Relaxed surfaces of LaCsCo2Ni2Ge4 (P-4m2)

Miller indices refer to the conventional cell with roughly a = 4.1 Å, c = 11.8 Å. A slab's termination, or an adsorbate's site, needn't be the most stable one. Unless it was free, the lattice is the bulk crystal's, which may come from another functional.

A (001) slab (4 Co, 2 Cs, 8 Ge, 2 La and 4 Ni atoms), relaxed in r2SCAN:
20
Lattice="5.8524 0 0 0 5.8407 0 0 0 28.5524" pbc="T T F"
Cs 2.926 0 8.514
Ge 0 0 10.655
Ge 2.926 2.921 10.653
Co 1.458 1.467 11.77
Ni 4.397 1.468 11.751
Ni 1.456 4.373 11.751
Co 4.394 4.374 11.77
Ge 2.926 0 12.858
Ge 0 2.921 12.878
La 0 0 14.277
La 2.926 2.92 14.276
Ge 2.926 0 15.674
Ge 0 2.92 15.694
Ni 1.471 1.452 16.802
Co 4.384 1.453 16.782
Co 1.468 4.387 16.782
Ni 4.382 4.388 16.801
Ge 0 0 17.9
Ge 2.926 2.92 17.897
Cs 0 2.92 20.038

A (112) slab (8 Co, 4 Cs, 16 Ge, 4 La and 8 Ni atoms), relaxed in r2SCAN:
40
Lattice="5.8407 0 0 0 13.5062 0 0 0 26.4342" pbc="T T F"
Ge 2.849 0.707 8.179
Ge 2.902 9.726 8.591
Cs 5.839 4.289 8.936
La 0.001 10.922 9.054
Ni 4.663 0.166 9.4
Co 1.118 0.089 9.485
Co 1.609 8.112 9.706
Ni 4.22 8.177 9.725
Ge 2.941 12.09 9.834
Ge 2.965 6.379 10.383
Ge 5.796 0.904 11.308
Ge 0.003 8.456 11.321
Cs 2.899 2.957 11.703
Ni 1.485 12.597 11.71
Co 4.384 12.564 11.692
La 2.942 9.682 11.886
Ni 1.477 6.777 12.154
Co 4.425 6.786 12.178
Ge 0.028 10.952 12.475
Ge 0.033 5.124 12.974
Ge 2.953 13.017 13.463
Ge 2.948 7.189 13.962
Co 1.505 11.355 14.259
Ni 4.398 11.364 14.283
La 0.022 8.459 14.551
Cs 5.819 1.678 14.734
Ni 4.405 5.544 14.726
Co 1.464 5.577 14.745
Ge 2.875 3.731 15.128
Ge 2.923 9.685 15.116
Ge 0.045 11.762 16.054
Ge 0.02 6.051 16.603
Ni 1.3 9.965 16.712
Co 4.529 10.03 16.731
Ni 1.742 4.468 17.037
Co 4.038 4.546 16.951
La 2.921 7.219 17.382
Cs 2.919 0.347 17.5
Ge 5.822 8.415 17.846
Ge 5.768 3.927 18.257

A (103) slab (16 Co, 8 Cs, 32 Ge, 8 La and 16 Ni atoms), relaxed in r2SCAN with the first 36 atoms held:
80
Lattice="8.2683 0 0 4.159 17.3777 0 0 0 27.2665" pbc="T T F"
Ge 6.205 10.989 11.752
Ge 10.339 10.989 11.752
Co 4.13 5.297 11.854
Co 8.264 5.297 11.854
Ge 4.142 14.008 11.877
Ge 8.277 14.008 11.877
La 4.134 8.526 12.194
La 8.268 8.526 12.194
Cs 6.214 17.215 12.194
Cs 10.348 17.215 12.194
Ge 4.126 3.044 12.51
Ge 8.26 3.044 12.51
Ge 2.063 6.064 12.636
Ge 6.197 6.064 12.636
Ni 4.138 11.773 12.551
Ni 8.272 11.773 12.551
Ni 2.059 3.805 13.285
Ni 6.193 3.805 13.285
Co 6.201 10.281 13.982
Co 10.335 10.281 13.982
Ge 2.063 8.038 14.648
Ge 6.197 8.038 14.648
Co 4.122 2.346 14.75
Co 8.256 2.346 14.75
Ge 4.134 11.058 14.773
Ge 8.268 11.058 14.773
La 4.126 5.576 15.09
La 8.26 5.576 15.09
Cs 6.205 14.265 15.09
Cs 10.339 14.265 15.09
Ge 4.118 0.094 15.406
Ge 8.252 0.094 15.406
Ni 4.13 8.822 15.447
Ni 8.264 8.822 15.447
Ge 2.055 3.113 15.532
Ge 6.189 3.113 15.532
Ge 6.206 13.662 8.732
Ge 10.34 13.662 8.732
Ge 4.139 16.856 8.943
Ge 8.273 16.856 8.943
Co 6.207 15.902 9.125
Co 10.341 15.902 9.125
Cs 2.056 2.812 9.198
Cs 6.19 2.812 9.198
Co 4.126 8.134 9.333
Co 8.26 8.134 9.333
La 4.138 11.502 9.308
La 8.272 11.502 9.308
Ge 4.124 5.891 9.644
Ge 8.258 5.891 9.644
Ni 4.14 14.599 9.649
Ni 8.274 14.599 9.649
Ge 6.194 9.134 9.677
Ge 10.328 9.134 9.677
Ni 2.054 6.81 10.363
Ni 6.189 6.81 10.363
Co 6.205 13.242 11.054
Co 10.34 13.242 11.054
Ni 2.051 0.842 16.206
Ni 6.185 0.842 16.206
Co 2.052 7.317 16.897
Co 6.186 7.317 16.897
Co 4.141 17.016 17.639
Co 8.275 17.016 17.639
Ge 2.056 5.028 17.726
Ge 6.19 5.028 17.726
Ge 4.119 8.186 17.652
Ge 8.253 8.186 17.652
Ni 4.124 5.941 17.845
Ni 8.258 5.941 17.845
La 4.115 2.664 17.962
La 8.249 2.664 17.962
Cs 6.192 11.287 18.034
Cs 10.326 11.287 18.034
Ni 6.207 15.596 18.152
Ni 10.341 15.596 18.152
Ge 4.139 14.792 18.269
Ge 8.274 14.792 18.269
Ge 2.049 0.436 18.554
Ge 6.184 0.436 18.554

A (101) slab (12 Co, 6 Cs, 24 Ge, 6 La and 12 Ni atoms), relaxed in r2SCAN with the first 24 atoms held:
60
Lattice="8.2683 0 0 4.1424 12.8553 0 0 0 28.1417" pbc="T T F"
Ge 4.118 5.445 12.105
Ge 8.252 5.445 12.105
Ni 4.122 11.926 12.123
Ni 8.256 11.926 12.123
Ni 6.185 6.472 12.453
Ni 10.319 6.472 12.453
Cs 2.046 2.439 13.267
Cs 6.18 2.439 13.267
La 4.118 8.867 13.267
La 8.252 8.867 13.267
Co 6.185 11.239 14.072
Co 10.319 11.239 14.072
Co 4.113 5.83 14.418
Co 8.247 5.83 14.418
Ge 4.118 12.289 14.429
Ge 8.252 12.289 14.429
Ge 6.18 6.867 14.771
Ge 10.315 6.867 14.771
Ge 6.18 9.537 15.677
Ge 10.315 9.537 15.677
Ge 4.109 4.115 16.019
Ge 8.243 4.115 16.019
Ni 4.113 10.597 16.037
Ni 8.247 10.597 16.037
Ge 4.119 7.291 8.135
Ge 8.253 7.291 8.135
Ni 6.186 7.801 8.793
Ni 10.32 7.801 8.793
Cs 2.051 3.954 9.172
Cs 6.185 3.954 9.172
La 4.115 10.321 9.318
La 8.25 10.321 9.318
Ge 4.111 0.555 10.166
Ge 8.245 0.555 10.166
Co 6.185 12.49 10.325
Co 10.319 12.49 10.325
Co 4.125 7.261 10.519
Co 8.259 7.261 10.519
Ge 6.192 8.277 10.981
Ge 10.326 8.277 10.981
Ge 6.185 10.815 11.813
Ge 10.319 10.815 11.813
Ni 2.041 5.16 16.436
Ni 6.175 5.16 16.436
La 4.113 7.523 17.255
La 8.247 7.523 17.255
Cs 2.038 1.15 17.454
Cs 6.172 1.15 17.454
Co 6.186 9.935 17.978
Co 10.32 9.935 17.978
Co 4.121 4.759 18.175
Co 8.255 4.759 18.175
Ge 4.118 10.997 18.306
Ge 8.252 10.997 18.306
Ge 2.049 5.626 18.824
Ge 6.183 5.626 18.824
Ni 4.118 9.118 19.533
Ni 8.252 9.118 19.533
Ge 6.183 8.17 19.634
Ge 10.317 8.17 19.634

A (102) slab (12 Co, 6 Cs, 24 Ge, 6 La and 12 Ni atoms), relaxed in r2SCAN with the first 24 atoms held:
60
Lattice="8.2683 0 0 0.0166 14.715 0 0 0 26.3504" pbc="T T F"
Ni 4.138 13.322 11.321
Ni 8.272 13.322 11.321
La 4.134 10.069 11.61
La 8.268 10.069 11.61
Co 4.13 6.836 11.912
Co 8.264 6.836 11.912
Ge 2.063 7.742 12.528
Ge 6.197 7.742 12.528
Ge 4.126 4.757 12.999
Ge 8.26 4.757 12.999
Co 2.067 12.141 13.017
Co 6.201 12.141 13.017
Cs 2.055 1.55 13.32
Cs 6.189 1.55 13.32
Ni 2.059 5.654 13.609
Ni 6.193 5.654 13.609
Ge 4.134 13.059 13.64
Ge 8.268 13.059 13.64
Ge 2.063 10.074 14.112
Ge 6.197 10.074 14.112
Ni 4.13 11 14.741
Ni 8.264 11 14.741
La 4.126 7.746 15.03
La 8.26 7.746 15.03
La 4.128 12.74 8.407
La 8.262 12.74 8.407
Co 4.134 9.235 8.855
Co 8.268 9.235 8.855
Ge 2.066 10.304 8.958
Ge 6.2 10.304 8.958
Ge 4.13 7.1 9.623
Ge 8.264 7.1 9.623
Cs 2.063 3.955 9.798
Cs 6.197 3.955 9.798
Co 2.067 14.386 9.809
Co 6.201 14.386 9.809
Ge 4.118 0.654 9.978
Ge 8.252 0.654 9.978
Ni 2.061 8.131 10.125
Ni 6.195 8.131 10.125
Ge 2.07 12.319 10.737
Ge 6.204 12.319 10.737
Co 4.134 4.623 15.268
Co 8.268 4.623 15.268
Ge 2.065 5.564 15.979
Ge 6.2 5.564 15.979
Ni 2.068 3.329 16.149
Ni 6.202 3.329 16.149
Ge 4.135 2.597 16.4
Ge 8.269 2.597 16.4
Co 2.065 9.838 16.439
Co 6.199 9.838 16.439
Cs 2.063 13.896 16.86
Cs 6.197 13.896 16.86
Ge 4.13 10.777 17.037
Ge 8.264 10.777 17.037
Ge 2.062 7.712 17.571
Ge 6.196 7.712 17.571
Ni 4.13 8.624 17.674
Ni 8.264 8.624 17.674

A (100) slab (12 Co, 6 Cs, 24 Ge, 6 La and 12 Ni atoms), relaxed in r2SCAN with the first 20 atoms held:
60
Lattice="8.2683 0 0 0 12.1724 0 0 0 26.7153" pbc="T T F"
La 4.118 0 12.324
La 8.252 0 12.324
Co 2.05 2.505 12.324
Co 6.185 2.505 12.324
Ge 4.118 3.614 12.324
Ge 8.252 3.614 12.324
Ge 4.118 8.558 12.324
Ge 8.252 8.558 12.324
Ni 2.05 9.644 12.324
Ni 6.185 9.644 12.324
Ge 2.046 1.41 14.391
Ge 6.18 1.41 14.391
Ni 4.113 2.529 14.391
Ni 8.247 2.529 14.391
Cs 2.046 6.086 14.391
Cs 6.18 6.086 14.391
Co 4.113 9.668 14.391
Co 8.247 9.668 14.391
Ge 2.046 10.763 14.391
Ge 6.18 10.763 14.391
Ge 4.121 3.113 7.906
Ge 8.255 3.113 7.906
Ge 4.115 8.98 7.986
Ge 8.249 8.98 7.986
La 4.109 0.003 8.084
La 8.243 0.003 8.084
Co 2.054 2.371 8.371
Co 6.188 2.371 8.371
Ni 2.048 9.679 8.444
Ni 6.182 9.679 8.444
Cs 2.051 6.034 9.79
Cs 6.185 6.034 9.79
Ni 4.108 2.463 10.248
Ni 8.242 2.463 10.248
Co 4.12 9.745 10.245
Co 8.254 9.745 10.245
Ge 2.041 1.331 10.342
Ge 6.175 1.331 10.342
Ge 2.053 10.854 10.352
Ge 6.187 10.854 10.352
Co 2.049 2.568 16.431
Co 6.183 2.568 16.431
Ge 4.113 3.715 16.393
Ge 8.247 3.715 16.393
Ge 4.11 8.473 16.388
Ge 8.245 8.473 16.388
La 4.111 0.001 16.525
La 8.245 0.001 16.525
Ni 2.041 9.633 16.478
Ni 6.175 9.633 16.478
Ni 4.117 2.285 18.138
Ni 8.251 2.285 18.138
Co 4.12 9.806 18.219
Co 8.254 9.806 18.219
Ge 2.048 1.415 18.553
Ge 6.182 1.415 18.553
Cs 2.044 6.067 18.579
Cs 6.178 6.067 18.579
Ge 2.048 10.84 18.579
Ge 6.183 10.84 18.579

A (101) slab (12 Co, 6 Cs, 24 Ge, 6 La and 12 Ni atoms), relaxed in r2SCAN with the first 20 atoms held:
60
Lattice="8.2683 0 0 4.1424 12.8553 0 0 0 27.217" pbc="T T F"
Ge 6.189 10.866 12.105
Ge 10.323 10.866 12.105
Ge 4.118 5.445 12.446
Ge 8.252 5.445 12.446
Ni 4.122 11.926 12.464
Ni 8.256 11.926 12.464
Ni 6.185 6.472 12.795
Ni 10.319 6.472 12.795
Cs 2.046 2.439 13.608
Cs 6.18 2.439 13.608
La 4.118 8.867 13.608
La 8.252 8.867 13.608
Co 6.185 11.239 14.414
Co 10.319 11.239 14.414
Co 4.113 5.83 14.76
Co 8.247 5.83 14.76
Ge 4.118 12.289 14.771
Ge 8.252 12.289 14.771
Ge 6.18 6.867 15.112
Ge 10.315 6.867 15.112
Ge 6.183 12.241 8.289
Ge 10.317 12.241 8.289
Ge 4.117 7.049 8.52
Ge 8.251 7.049 8.52
Ni 4.107 0.08 8.892
Ni 8.241 0.08 8.892
Ni 6.183 7.513 9.195
Ni 10.317 7.513 9.195
Cs 2.05 3.763 9.391
Cs 6.184 3.763 9.391
La 4.115 10.169 9.513
La 8.249 10.169 9.513
Co 6.188 12.63 10.599
Co 10.322 12.63 10.599
Co 4.119 7.214 10.875
Co 8.253 7.214 10.875
Ge 4.113 0.868 10.996
Ge 8.248 0.868 10.996
Ge 6.183 8.27 11.313
Ge 10.317 8.27 11.313
Ge 6.189 9.459 15.905
Ge 10.323 9.459 15.905
Ge 4.116 4.009 16.19
Ge 8.251 4.009 16.19
Ni 4.123 10.559 16.331
Ni 8.257 10.559 16.331
Ni 2.051 5.096 16.629
Ni 6.185 5.096 16.629
La 4.119 7.554 17.725
La 8.253 7.554 17.725
Cs 2.043 1.095 17.822
Cs 6.177 1.095 17.822
Co 6.187 10.288 18.024
Co 10.321 10.288 18.024
Co 4.118 4.699 18.335
Co 8.252 4.699 18.335
Ge 4.119 10.627 18.755
Ge 8.253 10.627 18.755
Ge 2.051 5.543 18.963
Ge 6.185 5.543 18.963

A (201) slab (20 Co, 10 Cs, 40 Ge, 10 La and 20 Ni atoms, net moment 0.1 μB), relaxed in r2SCAN with the first 38 atoms held:
100
Lattice="8.2683 0 0 4.1424 24.6934 0 0 0 26.5694" pbc="T T F"
Ge 2.055 0.351 11.483
Ge 6.189 0.351 11.483
Ni 4.122 1.455 11.67
Ni 8.256 1.455 11.67
Co 6.193 13.778 11.666
Co 10.327 13.778 11.666
Ge 4.126 14.871 11.852
Ge 8.26 14.871 11.852
Cs 2.055 4.962 12.266
Cs 6.189 4.962 12.266
Ge 4.126 19.746 12.68
Ge 8.26 19.746 12.68
Co 4.122 8.493 12.865
Co 8.256 8.493 12.865
Ni 6.193 20.816 12.861
Ni 10.327 20.816 12.861
Ge 2.055 9.573 13.049
Ge 6.189 9.573 13.049
La 4.126 23.309 13.285
La 8.26 23.309 13.285
Ge 6.189 12.352 13.521
Ge 10.323 12.352 13.521
Co 2.05 1.085 13.704
Co 6.185 1.085 13.704
Ni 4.122 13.456 13.708
Ni 8.256 13.456 13.708
Ge 4.118 2.179 13.89
Ge 8.252 2.179 13.89
Cs 6.189 16.963 14.304
Cs 10.323 16.963 14.304
Ge 4.118 7.053 14.718
Ge 8.252 7.053 14.718
Ni 2.05 8.123 14.899
Ni 6.185 8.123 14.899
Co 4.122 20.494 14.903
Co 8.256 20.494 14.903
Ge 6.189 21.573 15.087
Ge 10.323 21.573 15.087
Cs 2.056 5.705 8.041
Ge 4.134 20.926 8.477
Ge 8.268 20.925 8.478
Ge 2.056 10.334 8.902
Ge 6.19 10.347 8.919
Ni 6.2 21.557 9.038
Ni 10.334 21.555 9.04
Co 4.118 9.266 9.104
Co 8.25 9.266 9.104
La 4.131 24.095 9.121
La 8.269 24.095 9.121
Ge 6.193 12.975 9.365
Ge 10.327 12.981 9.356
Ge 4.121 2.571 9.478
Ge 8.252 2.571 9.479
Co 6.186 1.737 9.755
Co 2.052 1.753 9.759
Ni 4.124 13.775 9.894
Ni 8.259 13.774 9.894
Cs 6.197 17.754 9.935
Cs 10.331 17.752 9.94
Ge 4.132 7.677 10.702
Ge 8.257 7.677 10.703
Ni 2.063 8.811 10.8
Ni 6.197 8.816 10.806
Co 4.139 21.289 10.828
Co 8.274 21.288 10.828
Ge 6.205 22.376 11.121
Ge 10.339 22.376 11.123
La 4.125 11.301 11.185
La 8.265 11.3 11.183
La 4.122 10.612 15.376
La 8.251 10.612 15.377
Ge 6.202 24.257 15.451
Ge 10.336 24.258 15.45
Ni 4.127 0.676 15.747
Ni 8.262 0.676 15.747
Co 6.192 13.126 15.729
Co 10.326 13.12 15.727
Ge 4.119 14.238 15.881
Ge 8.26 14.238 15.881
Cs 2.055 4.07 16.657
Cs 6.19 4.072 16.651
Co 4.133 8.028 16.735
Co 8.266 8.028 16.735
Ni 6.204 20.073 16.73
Ni 10.338 20.082 16.731
Ge 4.134 19.284 16.988
Ge 8.271 19.285 16.989
Ge 2.059 8.981 17.216
Ge 6.193 8.981 17.218
Ni 4.122 12.557 17.379
Ni 8.261 12.557 17.378
La 4.125 22.546 17.451
La 8.263 22.546 17.451
Co 2.063 0.237 17.577
Co 6.197 0.237 17.577
Ge 2.056 11.622 17.631
Ge 6.19 11.634 17.642
Ge 4.13 0.909 18.156
Ge 8.264 0.91 18.157
Cs 6.19 16.133 18.536
